Relaxed point defects in YTaO4 (C2/c)

Each is one defect in a periodic cell, named by the atoms that it adds and removes. Nearby atoms may have rearranged, and its site needn't be the most stable one. Unless it was free, the lattice is the bulk crystal's, which may come from another functional.

O in place of one Y atom (O41Ta10Y9, charge -2, atomic moments summing to 0.9 μB), loosely relaxed in r2SCAN:
60
Lattice="7.1906 5.4835 3.8354 7.1906 -5.4835 3.8354 3.0937 5.4835 -7.6791" pbc="T T T"
O 4.133 5.12 -6.579
O 5.561 3.202 -5.156
Y 7.648 4.136 -4.883
O 5.977 5.901 -4.946
Ta 4.161 4.409 -4.783
O 2.794 3.152 -4.476
O 7.306 2.173 -3.689
O 10.856 7.805 -3.224
O 11.23 5.164 -3.094
O 4.483 5.088 -3.001
Ta 5.899 0.857 -2.869
Ta 9.489 6.586 -2.887
O 11.616 2.438 -2.671
O 7.713 5.037 -2.71
O 4.696 2.241 -2.529
O 8.084 7.751 -2.489
O 7.575 2.133 -2.363
Y 11.336 3.958 -1.055
O 9.676 5.816 -1.102
Y 7.88 -1.413 -0.964
O 6.081 0.246 -1.021
Y 4.361 4.041 -0.972
Ta 14.788 4.378 -1.027
O 2.566 0.349 -0.879
O 9.285 3.199 -0.887
Ta 7.895 4.375 -0.873
O 12.902 5.771 -0.909
O 6.033 5.854 -0.768
O 9.592 0.243 -0.708
O 13.424 3.135 -0.656
O 6.441 3.235 -0.509
O 4.078 2.266 0.554
O 11.152 2.294 0.683
O 4.481 -0.374 0.821
O 14.75 5.043 0.799
Ta 2.584 1.147 0.936
Ta 9.658 1.201 0.937
O 8.048 5.212 0.87
Y 9.708 6.944 0.939
Y 13.195 1.424 0.976
Y 6.14 1.454 0.972
O 7.797 -0.319 1.097
O 11.456 5.101 1.082
O 8.214 2.302 1.394
O 9.475 -2.282 2.439
O 5.894 3.157 2.565
O 12.935 3.152 2.57
O 9.883 0.366 2.667
Ta 8.022 -1.158 2.821
Y 7.969 4.115 2.919
Ta 11.524 4.321 2.916
O 6.59 -2.26 2.986
O 6.134 0.397 3.014
O 10.079 3.181 3.2
O 14.816 2.32 4.43
Ta 13.375 1.176 4.822
Y 9.851 1.443 4.764
O 11.44 -0.36 4.877
O 11.921 2.322 5.067
O 13.414 0.253 6.488

O in place of one Y atom (O41Ta10Y9, charge -4, atomic moments summing to 0.9 μB), loosely relaxed in r2SCAN:
60
Lattice="7.1906 5.4835 3.8354 7.1906 -5.4835 3.8354 3.0937 5.4835 -7.6791" pbc="T T T"
O 4.123 5.03 -6.574
O 5.572 3.131 -5.164
O 5.977 5.864 -4.945
Ta 4.214 4.36 -4.758
Y 7.704 3.899 -4.71
O 2.829 3.136 -4.47
O 7.32 2.298 -3.191
O 10.814 7.658 -3.247
O 11.371 5.095 -3.148
O 4.581 5.014 -2.994
Ta 6.054 1.039 -2.895
Ta 9.471 6.398 -2.88
O 9.093 4.216 -2.73
O 11.574 2.36 -2.607
O 7.348 5.136 -2.633
O 4.614 2.209 -2.484
O 8.129 7.671 -2.517
O 6.147 0.318 -1.073
Y 7.937 -1.433 -1.031
Y 11.285 3.934 -1.032
Y 4.362 4.027 -0.986
Ta 14.738 4.354 -1.034
O 9.746 5.793 -1.036
O 2.495 0.323 -0.862
Ta 7.927 4.253 -0.914
O 12.921 5.821 -0.859
O 9.631 0.219 -0.699
O 9.247 2.961 -0.582
O 13.365 3.131 -0.628
O 6.45 3.178 -0.559
O 4.033 2.212 0.539
O 11.183 2.266 0.73
O 4.482 -0.437 0.821
O 14.8 5.014 0.779
O 8.054 5.111 0.817
Ta 9.578 1.304 0.853
Y 9.766 6.872 0.947
O 7.794 -0.336 1.016
Ta 2.556 1.082 0.955
Y 6.067 1.376 0.966
Y 13.18 1.438 1.006
O 11.372 5.051 1.097
O 8.069 2.225 1.528
O 9.473 -2.277 2.417
O 5.814 3.11 2.543
O 6.699 -2.429 2.645
O 9.868 0.385 2.555
O 12.973 3.168 2.602
Ta 8.031 -1.153 2.738
Y 7.916 4.042 2.914
Ta 11.52 4.319 2.883
O 6.131 0.27 2.972
O 13.114 0.381 3.173
O 10.071 3.164 3.171
O 14.933 2.249 4.267
Y 9.837 1.388 4.717
Ta 13.45 1.249 4.84
O 11.261 -0.48 4.879
O 11.885 2.242 5.079
O 13.416 0.189 6.418

O in place of one Ta atom (O41Ta9Y10, charge +1, atomic moments summing to 1.7 μB), loosely relaxed in r2SCAN:
60
Lattice="7.1906 5.4835 3.8354 7.1906 -5.4835 3.8354 3.0937 5.4835 -7.6791" pbc="T T T"
O 3.921 5.098 -6.597
O 5.493 3.136 -5.159
O 5.924 5.784 -5.003
Y 7.629 4.027 -4.914
Ta 4.128 4.369 -4.798
O 2.73 3.195 -4.399
O 10.593 7.869 -3.096
O 7.379 2.406 -3.046
Y 9.51 1.401 -2.916
O 7.496 5.087 -2.948
O 11.382 5.076 -2.898
Ta 5.987 1.142 -2.844
Y 2.508 1.582 -2.762
O 9.473 7.123 -2.844
O 8.357 7.876 -2.661
O 4.591 2.327 -2.513
O 11.583 2.266 -2.521
O 9.301 3.124 -1.406
Ta 7.766 4.162 -1.346
O 6.197 0.314 -1.122
Ta 14.821 4.364 -0.985
Y 7.855 -1.395 -0.906
O 2.413 0.324 -0.862
Y 11.346 3.981 -0.92
Y 4.286 4.082 -0.94
O 6.009 5.804 -0.872
O 9.493 0.343 -0.791
O 13.023 5.835 -0.767
O 6.352 3.177 -0.608
O 13.457 3.16 -0.565
O 9.051 5.608 -0.598
O 8.184 5.08 0.526
O 4.047 2.304 0.609
O 4.455 -0.356 0.711
O 11.08 2.317 0.674
O 11.487 -0.322 0.809
O 15.064 5.174 0.762
Ta 2.67 1.083 0.908
Y 13.195 1.366 0.9
Y 6.146 1.5 0.888
Ta 9.662 1.125 0.992
O 11.349 5.152 1.118
O 7.847 -0.347 1.158
O 8.265 2.325 1.272
O 12.982 3.142 2.503
O 5.935 3.196 2.474
O 9.401 -2.264 2.563
O 6.363 0.171 2.722
O 9.823 0.371 2.766
Y 8.012 4.039 2.823
Ta 11.508 4.266 2.828
Ta 7.971 -1.103 3.043
O 10.051 3.149 3.237
O 6.61 -2.365 3.266
O 14.764 2.296 4.424
Ta 13.321 1.16 4.69
Y 9.794 1.373 4.839
O 11.512 -0.315 4.941
O 11.916 2.316 5.072
O 13.652 0.311 6.394

O in place of one Ta atom (O41Ta9Y10, charge +3), loosely relaxed in r2SCAN:
60
Lattice="7.1906 5.4835 3.8354 7.1906 -5.4835 3.8354 3.0937 5.4835 -7.6791" pbc="T T T"
O 3.869 5.162 -6.579
O 5.468 3.169 -5.207
O 5.847 5.856 -5.028
Y 7.59 4.021 -4.935
Ta 4.117 4.402 -4.806
O 2.709 3.179 -4.503
O 10.536 7.824 -3.062
O 7.361 2.444 -2.983
O 7.547 5.112 -2.987
Y 9.461 1.386 -2.888
O 9.469 7.096 -2.892
Ta 5.985 1.138 -2.81
Y 2.536 1.564 -2.807
O 11.565 2.443 -2.791
O 11.379 5.114 -2.791
O 8.4 7.82 -2.721
O 4.606 2.355 -2.545
O 9.332 3.087 -1.378
Ta 7.795 4.138 -1.388
O 6.205 0.331 -1.073
Y 4.321 4.106 -0.967
Ta 14.812 4.403 -0.97
Y 7.806 -1.383 -0.87
O 2.438 0.33 -0.86
O 6.037 5.812 -0.883
Y 11.338 4.024 -0.843
O 13.081 5.856 -0.75
O 9.383 0.316 -0.643
O 6.368 3.206 -0.586
O 13.461 3.168 -0.57
O 9.12 5.564 -0.632
O 8.258 5.053 0.485
O 4.038 2.355 0.614
O 11.1 2.346 0.711
O 4.448 -0.308 0.751
O 11.493 -0.302 0.801
O 15.059 5.159 0.804
Ta 2.659 1.139 0.877
Y 13.186 1.361 0.903
Y 6.107 1.564 0.873
Ta 9.695 1.175 1.061
O 11.386 5.176 1.152
O 8.231 2.288 1.332
O 7.576 -0.432 1.419
O 9.467 -2.279 2.49
O 6.711 0.077 2.535
O 12.982 3.157 2.511
O 5.935 3.179 2.568
O 9.801 0.329 2.786
Y 8.028 4.1 2.772
Ta 11.515 4.287 2.869
O 10.045 3.157 3.223
O 6.503 -2.399 3.28
Ta 8.038 -1.347 3.291
O 14.792 2.29 4.408
Ta 13.329 1.174 4.679
Y 9.841 1.361 4.834
O 11.533 -0.304 4.937
O 11.924 2.344 5.028
O 13.641 0.316 6.384

O in place of one Ta atom (O41Ta9Y10, charge -1, atomic moments summing to 1.7 μB), loosely relaxed in r2SCAN:
60
Lattice="7.1906 5.4835 3.8354 7.1906 -5.4835 3.8354 3.0937 5.4835 -7.6791" pbc="T T T"
O 3.963 5.102 -6.629
O 5.49 3.156 -5.188
O 5.93 5.795 -4.977
Y 7.679 4.053 -4.817
Ta 4.131 4.391 -4.814
O 2.743 3.206 -4.419
O 7.365 2.269 -3.252
O 10.585 7.869 -3.126
O 11.425 5.073 -2.96
Y 9.481 1.416 -2.905
O 9.472 7.123 -2.882
Ta 5.974 1.102 -2.847
O 7.42 5.04 -2.784
O 8.352 7.865 -2.669
O 4.584 2.302 -2.514
O 11.574 2.257 -2.488
O 9.198 3.131 -1.379
O 6.201 0.333 -1.084
Ta 7.809 4.348 -1.079
Ta 14.818 4.361 -0.966
Y 7.88 -1.376 -0.911
O 2.444 0.35 -0.861
O 9.59 0.359 -0.865
Y 4.275 4.048 -0.945
Y 11.297 4.012 -0.946
O 9.475 5.669 -0.828
O 12.987 5.795 -0.782
O 13.45 3.149 -0.576
O 6.399 3.197 -0.6
O 4.069 2.283 0.614
O 11.083 2.306 0.638
O 4.44 -0.367 0.742
O 11.489 -0.336 0.814
O 15.008 5.121 0.816
O 7.953 5.171 0.765
Ta 2.671 1.089 0.92
Y 13.182 1.375 0.916
O 8.052 -0.311 1.038
Ta 9.66 1.092 0.975
Y 6.188 1.414 0.971
Y 9.653 7.044 1.03
O 11.372 5.128 1.146
O 8.288 2.329 1.293
O 9.372 -2.228 2.527
O 5.931 3.195 2.469
O 12.99 3.163 2.488
O 6.271 0.108 2.756
O 9.879 0.415 2.768
Y 7.996 4.085 2.786
Ta 11.517 4.268 2.859
Ta 7.889 -1.008 2.962
O 13.126 0.382 3.009
O 10.047 3.169 3.243
O 6.653 -2.393 3.252
O 14.737 2.339 4.417
Ta 13.35 1.14 4.755
Y 9.819 1.383 4.844
O 11.51 -0.336 4.951
O 11.937 2.313 5.095
O 13.519 0.328 6.53

O in place of one Ta atom (O41Ta9Y10, charge -3), loosely relaxed in r2SCAN:
60
Lattice="7.1906 5.4835 3.8354 7.1906 -5.4835 3.8354 3.0937 5.4835 -7.6791" pbc="T T T"
O 3.997 5.158 -6.627
O 5.533 3.185 -5.159
O 5.948 5.836 -4.979
Y 7.695 4.058 -4.803
Ta 4.111 4.346 -4.844
O 2.735 3.182 -4.377
O 7.356 2.281 -3.26
O 10.683 8.033 -3.098
O 11.487 5.059 -3.021
Y 9.464 1.416 -2.886
O 9.455 7.236 -2.926
Ta 5.982 1.098 -2.847
O 7.437 5.067 -2.759
O 8.259 8.068 -2.711
O 4.566 2.272 -2.511
O 11.57 2.278 -2.515
O 9.174 3.084 -1.376
O 6.175 0.334 -1.052
Y 4.323 4.031 -0.96
Y 11.234 4.059 -0.975
Ta 7.912 4.439 -1.032
Y 7.874 -1.429 -0.931
O 2.457 0.339 -0.877
O 9.594 0.331 -0.883
Ta 14.827 4.333 -0.922
O 9.546 5.54 -0.786
O 12.966 5.839 -0.791
O 6.451 3.227 -0.603
O 13.394 3.183 -0.617
O 4.078 2.269 0.583
O 11.101 2.286 0.607
O 4.411 -0.374 0.762
O 11.508 -0.368 0.773
Ta 2.66 1.096 0.915
Y 13.244 1.419 0.905
O 7.729 5.142 0.874
O 14.925 5.166 0.857
Y 9.631 6.924 0.943
O 8.114 -0.343 1.029
Ta 9.694 1.068 0.962
Y 6.206 1.44 0.959
O 11.41 5.111 1.144
O 8.318 2.299 1.306
O 5.919 3.181 2.434
O 9.387 -2.257 2.504
O 12.971 3.169 2.503
O 6.288 0.045 2.678
O 9.955 0.417 2.75
Y 7.969 4.054 2.835
Ta 7.921 -1.052 2.932
Ta 11.517 4.29 2.869
O 13.072 0.417 2.997
O 10.062 3.168 3.232
O 6.662 -2.408 3.276
O 14.708 2.3 4.432
Ta 13.332 1.068 4.785
Y 9.772 1.417 4.836
O 11.519 -0.375 4.98
O 11.923 2.283 5.135
O 13.436 0.325 6.628

O in place of one Ta atom (O41Ta9Y10, charge -5), loosely relaxed in r2SCAN:
60
Lattice="7.1906 5.4835 3.8354 7.1906 -5.4835 3.8354 3.0937 5.4835 -7.6791" pbc="T T T"
O 4.061 5.403 -6.593
O 5.516 3.226 -5.206
Ta 4.026 4.304 -4.95
O 5.98 5.905 -4.962
Y 7.665 4.074 -4.787
O 2.664 3.148 -4.291
O 7.316 2.31 -3.281
O 10.862 7.477 -3.274
O 11.539 4.998 -3.055
Ta 5.949 1.113 -2.872
Y 9.444 1.426 -2.887
O 7.795 8.22 -2.931
O 10.448 8.812 -2.866
O 7.374 5.078 -2.769
O 11.523 2.381 -2.564
O 4.54 2.269 -2.47
O 9.142 3.133 -1.415
O 6.09 0.3 -1.062
Y 7.81 -1.547 -0.994
Y 11.19 4.117 -1.012
Ta 7.865 4.471 -1.039
O 9.508 0.274 -0.923
O 13.27 3.229 -0.854
Y 4.325 4.01 -0.917
O 9.47 5.619 -0.861
O 2.54 0.342 -0.825
O 12.79 5.931 -0.772
O 6.471 3.184 -0.61
Ta 14.941 4.028 -0.635
O 4.126 2.249 0.544
O 11.065 2.24 0.519
O 11.434 -0.432 0.726
O 4.457 -0.379 0.832
Ta 9.722 0.97 0.923
Y 13.196 1.468 0.904
O 7.762 5.077 0.913
O 14.877 5.259 0.903
O 8.063 -0.394 1.023
Ta 2.631 1.19 0.974
Y 6.238 1.371 0.954
Y 9.589 6.906 0.964
O 11.328 5.091 1.124
O 8.37 2.23 1.272
O 6.019 3.039 2.413
O 9.367 -2.297 2.513
O 12.866 3.15 2.552
O 6.285 0.045 2.748
O 9.995 0.378 2.734
Ta 7.902 -1.089 2.931
Y 8.058 3.926 2.869
Ta 11.5 4.376 2.903
O 13.085 0.352 3.022
O 6.624 -2.433 3.253
O 10.138 3.152 3.268
O 14.642 2.193 4.434
Y 9.868 1.344 4.841
Ta 13.275 0.904 4.889
O 11.615 -0.46 5.072
O 11.959 2.215 5.235
O 13.475 0.18 6.72

O in place of one Ta atom (O41Ta9Y10, charge +2, atomic moments summing to 0.9 μB), loosely relaxed in r2SCAN:
60
Lattice="7.1906 5.4835 3.8354 7.1906 -5.4835 3.8354 3.0937 5.4835 -7.6791" pbc="T T T"
O 3.877 5.174 -6.556
O 5.493 3.182 -5.182
O 5.882 5.869 -5.031
Y 7.594 4.024 -4.935
Ta 4.118 4.387 -4.785
O 2.73 3.192 -4.417
O 10.58 7.88 -3.101
O 7.372 2.441 -2.985
O 7.551 5.108 -2.988
Y 9.463 1.386 -2.888
O 9.467 7.127 -2.886
Ta 5.998 1.139 -2.811
Y 2.53 1.562 -2.794
O 11.555 2.44 -2.791
O 11.377 5.108 -2.79
O 8.351 7.878 -2.676
O 4.607 2.337 -2.522
O 9.332 3.094 -1.384
Ta 7.792 4.142 -1.387
O 6.217 0.311 -1.082
Y 4.322 4.11 -0.967
Ta 14.811 4.388 -0.992
Y 7.839 -1.437 -0.92
O 2.427 0.311 -0.852
O 6.036 5.814 -0.883
Y 11.334 4.024 -0.843
O 9.382 0.312 -0.654
O 13.047 5.87 -0.746
O 6.37 3.204 -0.6
O 13.436 3.182 -0.595
O 9.098 5.569 -0.621
O 8.233 5.036 0.497
O 4.035 2.337 0.59
O 4.454 -0.312 0.746
O 11.109 2.338 0.696
O 11.511 -0.299 0.804
O 15.052 5.174 0.779
Ta 2.645 1.139 0.877
Y 13.231 1.382 0.896
Y 6.112 1.563 0.861
Ta 9.709 1.164 1.053
O 11.381 5.172 1.156
O 8.244 2.28 1.313
O 7.603 -0.446 1.406
O 9.464 -2.281 2.502
O 6.735 0.087 2.522
O 12.978 3.149 2.512
O 5.915 3.192 2.484
O 9.799 0.331 2.786
Y 7.997 4.047 2.821
Ta 11.513 4.277 2.869
O 10.049 3.149 3.224
O 6.502 -2.39 3.286
Ta 8.041 -1.342 3.289
O 14.78 2.28 4.426
Ta 13.315 1.164 4.685
Y 9.794 1.383 4.842
O 11.514 -0.299 4.934
O 11.915 2.338 5.042
O 13.644 0.312 6.392

O in place of one Ta atom (O41Ta9Y10, charge -2, atomic moments summing to 0.9 μB), loosely relaxed in r2SCAN:
60
Lattice="7.1906 5.4835 3.8354 7.1906 -5.4835 3.8354 3.0937 5.4835 -7.6791" pbc="T T T"
O 3.962 5.107 -6.629
O 5.487 3.162 -5.203
O 5.934 5.808 -4.988
Y 7.685 4.053 -4.805
Ta 4.127 4.385 -4.818
O 2.743 3.193 -4.426
O 7.356 2.259 -3.273
O 10.581 7.866 -3.119
O 11.488 5.059 -3.006
Y 9.464 1.423 -2.889
O 9.465 7.105 -2.888
Ta 5.98 1.095 -2.837
O 7.44 5.058 -2.772
O 8.346 7.865 -2.656
O 4.573 2.282 -2.528
O 11.571 2.259 -2.503
O 9.177 3.09 -1.361
O 6.203 0.346 -1.057
Y 4.322 4.034 -0.967
Y 11.242 4.052 -0.973
Ta 7.911 4.444 -1.044
Ta 14.802 4.384 -0.959
Y 7.878 -1.386 -0.898
O 2.441 0.347 -0.877
O 9.6 0.346 -0.865
O 9.543 5.571 -0.82
O 12.994 5.808 -0.789
O 6.449 3.247 -0.591
O 13.442 3.162 -0.575
O 4.069 2.283 0.598
O 11.087 2.314 0.629
O 4.427 -0.361 0.747
O 11.509 -0.341 0.796
Ta 2.663 1.096 0.904
Y 13.184 1.386 0.909
O 14.966 5.107 0.852
O 7.756 5.18 0.868
Y 9.637 6.937 0.942
O 8.079 -0.303 1.034
Ta 9.67 1.103 0.97
Y 6.197 1.454 0.96
O 11.407 5.122 1.154
O 8.295 2.331 1.323
O 9.386 -2.236 2.492
O 5.903 3.193 2.493
O 12.991 3.176 2.492
O 6.29 0.087 2.721
O 9.933 0.428 2.744
Y 7.959 4.098 2.8
Ta 7.923 -1.04 2.945
Ta 11.514 4.268 2.868
O 13.094 0.428 2.994
O 10.037 3.176 3.245
O 6.658 -2.394 3.263
O 14.729 2.332 4.417
Ta 13.355 1.103 4.768
Y 9.842 1.386 4.829
O 11.517 -0.341 4.941
O 11.938 2.313 5.11
O 13.426 0.346 6.603

O in place of one Ta atom (O41Ta9Y10, charge -4, atomic moments summing to 0.9 μB), loosely relaxed in r2SCAN:
60
Lattice="7.1906 5.4835 3.8354 7.1906 -5.4835 3.8354 3.0937 5.4835 -7.6791" pbc="T T T"
O 4.061 5.202 -6.597
O 5.468 3.148 -5.193
O 5.935 5.835 -4.947
Y 7.663 4.071 -4.785
Ta 4.065 4.318 -4.831
O 2.655 3.185 -4.294
O 10.952 7.523 -3.463
O 7.318 2.319 -3.271
O 11.532 4.992 -3.022
Ta 5.957 1.125 -2.853
Y 9.442 1.424 -2.892
O 7.822 8.251 -2.912
O 10.336 8.581 -2.894
O 7.394 5.093 -2.783
O 11.519 2.274 -2.55
O 4.533 2.274 -2.489
O 9.152 3.126 -1.406
O 6.093 0.305 -1.059
Ta 7.878 4.472 -1.067
Y 7.792 -1.505 -0.975
Y 11.189 4.083 -1.002
O 9.572 0.295 -0.901
Y 4.321 4.007 -0.901
O 9.478 5.634 -0.891
O 2.48 0.336 -0.849
O 13.268 3.183 -0.832
Ta 14.892 4.069 -0.656
O 12.864 5.858 -0.745
O 6.46 3.205 -0.618
O 4.092 2.227 0.561
O 11.074 2.259 0.56
O 4.413 -0.381 0.82
O 11.466 -0.408 0.781
Y 13.22 1.476 0.91
O 7.782 5.115 0.874
O 14.906 5.274 0.904
O 8.062 -0.35 1.027
Ta 9.705 1.014 0.951
Ta 2.635 1.111 0.957
Y 6.231 1.398 0.956
Y 9.591 6.921 0.954
O 11.312 5.099 1.127
O 8.355 2.278 1.254
O 5.99 3.09 2.401
O 9.366 -2.272 2.509
O 12.868 3.156 2.562
O 6.285 0.07 2.754
O 9.97 0.393 2.754
Y 8.028 4.014 2.79
Ta 7.909 -1.068 2.94
Ta 11.478 4.346 2.89
O 13.08 0.375 3.026
O 6.631 -2.409 3.264
O 10.096 3.155 3.258
O 14.653 2.233 4.44
Ta 13.307 0.947 4.868
Y 9.955 1.288 4.88
O 11.607 -0.438 5.079
O 11.967 2.238 5.224
O 13.518 0.219 6.699

O in place of one Ta atom (O41Ta9Y10, charge -6, atomic moments summing to 0.9 μB), loosely relaxed in r2SCAN:
60
Lattice="7.1906 5.4835 3.8354 7.1906 -5.4835 3.8354 3.0937 5.4835 -7.6791" pbc="T T T"
O 4.315 5.311 -6.58
Ta 3.884 4.037 -5.15
O 5.617 3.334 -5.007
O 6.328 6.096 -4.958
Y 7.691 4.11 -4.766
O 2.545 2.99 -4.315
O 7.368 2.275 -3.269
O 4.202 4.994 -3.262
O 11.536 5.064 -3.072
Ta 5.918 1.151 -2.925
Y 9.471 1.377 -2.886
O 7.688 7.996 -2.921
O 9.524 9.519 -2.867
O 11.118 8.106 -2.834
O 7.382 5.011 -2.735
O 11.554 2.327 -2.539
O 4.492 2.262 -2.447
O 9.177 3.085 -1.403
O 6.048 0.304 -1.105
O 9.488 0.217 -0.978
Y 4.335 3.986 -0.953
Y 11.219 4.121 -1.033
Ta 7.896 4.414 -1.021
O 13.294 3.339 -0.85
O 9.474 5.589 -0.879
O 2.613 0.349 -0.831
O 5.879 5.782 -0.822
O 12.614 6.076 -0.818
O 6.493 3.137 -0.624
Ta 15.035 3.862 -0.495
O 11.052 2.202 0.479
O 4.188 2.273 0.503
O 4.514 -0.409 0.812
O 14.695 5.248 0.829
Ta 9.736 0.902 0.862
Y 13.089 1.329 0.927
Y 6.278 1.353 0.91
O 7.783 5.036 0.922
O 8.063 -0.451 0.98
Ta 2.732 1.196 1.008
Y 9.548 6.836 0.981
O 11.319 5.059 1.085
O 8.404 2.167 1.297
O 6.118 2.993 2.392
O 9.362 -2.315 2.517
O 12.842 3.117 2.527
O 10.028 0.345 2.701
O 6.353 0.097 2.761
Y 14.977 3.882 2.78
Ta 7.924 -1.081 2.918
Ta 11.503 4.375 2.872
Y 8.042 3.99 2.994
O 10.138 3.143 3.237
O 6.648 -2.402 3.297
O 14.605 2.155 4.43
Y 9.898 1.378 4.835
Ta 13.247 0.863 4.894
O 11.642 -0.443 5.091
O 11.961 2.211 5.242
O 13.567 0.235 6.72

Y in place of one O atom (O39Ta10Y11, charge +1), loosely relaxed in r2SCAN:
60
Lattice="7.1906 5.4835 3.8354 7.1906 -5.4835 3.8354 3.0937 5.4835 -7.6791" pbc="T T T"
O 3.977 5.11 -6.604
O 5.503 3.225 -5.149
O 5.915 5.792 -4.898
Y 7.586 4.039 -4.764
Ta 4.073 4.402 -4.788
O 2.706 3.178 -4.482
O 7.319 2.295 -3.253
O 10.869 7.718 -3.251
Ta 5.961 1.054 -2.99
Y 9.432 1.441 -2.856
Ta 9.459 6.557 -2.925
O 7.66 5.156 -2.776
O 4.594 2.312 -2.637
O 8.065 7.805 -2.597
O 11.585 2.241 -2.507
O 9.121 3.144 -1.303
Y 4.491 4.021 -1.179
O 6.057 0.373 -1.13
O 9.638 5.811 -1.123
Y 7.819 -1.435 -0.991
Ta 7.799 4.43 -0.975
O 12.958 5.809 -0.987
O 2.498 0.326 -0.856
Ta 14.898 4.364 -0.949
O 6.093 5.87 -0.864
O 9.58 0.341 -0.829
Y 11.049 3.963 -0.654
O 6.447 3.19 -0.598
O 13.299 3.269 -0.633
O 3.976 2.29 0.621
O 11.003 2.268 0.742
O 4.457 -0.321 0.84
O 11.452 -0.303 0.823
O 8 5.18 0.813
O 14.9 5.187 0.837
Y 6.174 1.465 0.915
Y 13.154 1.507 0.924
O 7.884 -0.248 0.977
Ta 2.659 0.955 0.962
Y 9.652 7.004 0.98
Ta 9.599 1.027 1.053
O 11.333 5.208 1.111
O 8.278 2.312 1.339
O 5.939 3.117 2.517
O 12.918 3.208 2.526
O 9.45 -2.212 2.553
Ta 7.812 -1.132 2.772
Y 8.02 4.04 2.835
O 6.222 0.306 2.948
O 9.768 0.322 2.884
Ta 11.554 4.422 2.874
O 10.125 3.25 3.216
O 6.543 -2.374 3.279
O 14.753 2.361 4.494
Y 9.759 -1.408 4.795
Ta 13.38 1.109 4.801
Y 9.914 1.7 4.779
O 11.735 -0.333 4.866
O 12.008 2.34 5.132
O 13.54 0.321 6.596

Y in place of one O atom (O39Ta10Y11, charge +3), loosely relaxed in r2SCAN:
60
Lattice="7.1906 5.4835 3.8354 7.1906 -5.4835 3.8354 3.0937 5.4835 -7.6791" pbc="T T T"
O 3.997 5.134 -6.611
O 5.478 3.215 -5.145
O 5.927 5.802 -4.892
Ta 4.054 4.398 -4.798
Y 7.512 4.03 -4.727
O 2.675 3.177 -4.491
O 7.285 2.277 -3.238
O 10.892 7.687 -3.244
Ta 5.905 1.067 -3.007
Ta 9.429 6.603 -2.945
Y 9.422 1.441 -2.832
O 7.621 5.192 -2.749
O 8.05 7.854 -2.662
O 4.565 2.327 -2.627
O 11.596 2.263 -2.471
O 9.154 3.172 -1.292
O 6.055 0.382 -1.165
Y 4.533 4.046 -1.212
O 9.675 5.815 -1.197
Y 7.821 -1.399 -1.018
Ta 7.827 4.441 -0.968
O 12.783 5.801 -0.98
Ta 14.981 4.301 -0.894
O 2.504 0.333 -0.846
O 9.605 0.351 -0.819
O 6.046 5.893 -0.793
O 13.377 3.29 -0.74
O 6.458 3.221 -0.588
Y 11.09 3.963 -0.622
O 3.956 2.323 0.575
O 11.038 2.288 0.734
O 7.56 -3.019 0.847
O 11.49 -0.308 0.804
O 8.04 5.235 0.795
O 14.933 5.179 0.817
O 4.468 -0.288 0.856
O 7.87 -0.208 0.912
Y 6.195 1.475 0.886
Ta 2.672 0.939 0.971
Y 13.149 1.492 0.951
Y 9.66 7.002 0.977
Ta 9.634 1.042 1.066
O 11.293 5.189 1.132
O 8.307 2.32 1.336
Ta 7.662 -1.289 2.542
O 12.946 3.212 2.541
O 9.418 -2.187 2.58
O 5.998 3.053 2.58
Y 8.082 4.041 2.827
O 9.91 0.344 2.863
Ta 11.569 4.421 2.895
O 6.311 0.213 2.978
O 10.151 3.25 3.235
O 6.428 -2.437 3.273
Y 9.683 -1.468 4.687
Ta 13.393 1.137 4.84
Y 9.93 1.682 4.787
O 11.628 -0.417 4.988
O 11.998 2.324 5.139
O 13.529 0.267 6.587

Y in place of one O atom (O39Ta10Y11, charge +5), relaxed in r2SCAN:
60
Lattice="7.1906 5.4835 3.8354 7.1906 -5.4835 3.8354 3.0937 5.4835 -7.6791" pbc="T T T"
O 3.994 5.15 -6.571
O 5.503 3.243 -5.106
Ta 4.059 4.398 -4.756
O 5.886 5.8 -4.846
Y 7.58 4.075 -4.693
O 2.651 3.192 -4.494
O 7.332 2.299 -3.26
O 10.918 7.738 -3.235
Ta 5.942 1.087 -3.034
Ta 9.405 6.703 -3.02
Y 9.449 1.459 -2.837
O 4.587 2.339 -2.665
O 7.591 5.234 -2.742
O 8 7.915 -2.71
O 11.605 2.29 -2.446
O 9.796 5.767 -1.388
O 9.193 3.17 -1.29
O 6.04 0.394 -1.196
Y 4.592 3.959 -1.189
Y 7.795 -1.38 -1.134
Ta 7.866 4.434 -1.009
O 12.772 5.803 -0.986
Ta 14.985 4.281 -0.896
O 2.514 0.316 -0.819
O 9.576 0.393 -0.797
O 13.367 3.305 -0.756
O 5.987 5.88 -0.779
O 6.511 3.21 -0.594
Y 11.109 3.908 -0.533
O 3.933 2.364 0.612
O 8.08 5.308 0.715
O 7.754 -0.231 0.795
O 11.005 2.243 0.829
O 14.947 5.219 0.771
O 7.54 -2.927 0.894
O 4.462 -0.259 0.887
O 11.372 -0.318 0.896
Y 6.172 1.478 0.894
Y 9.716 6.962 0.923
Ta 2.657 0.921 1.004
Y 13.123 1.471 0.994
Ta 9.589 1.017 1.053
O 11.279 5.201 1.144
O 8.295 2.307 1.313
Ta 7.815 -1.43 2.262
O 9.461 -2.327 2.569
O 6.012 3.032 2.605
O 12.931 3.217 2.561
Y 8.109 4.033 2.831
O 9.37 0.112 2.945
Ta 11.565 4.447 2.914
O 6.417 0.203 3.001
O 10.178 3.217 3.241
O 6.644 -2.275 3.415
Y 9.673 -1.479 4.699
Ta 13.374 1.108 4.834
Y 9.936 1.736 4.853
O 11.602 -0.413 4.978
O 12.048 2.335 5.226
O 13.559 0.254 6.554
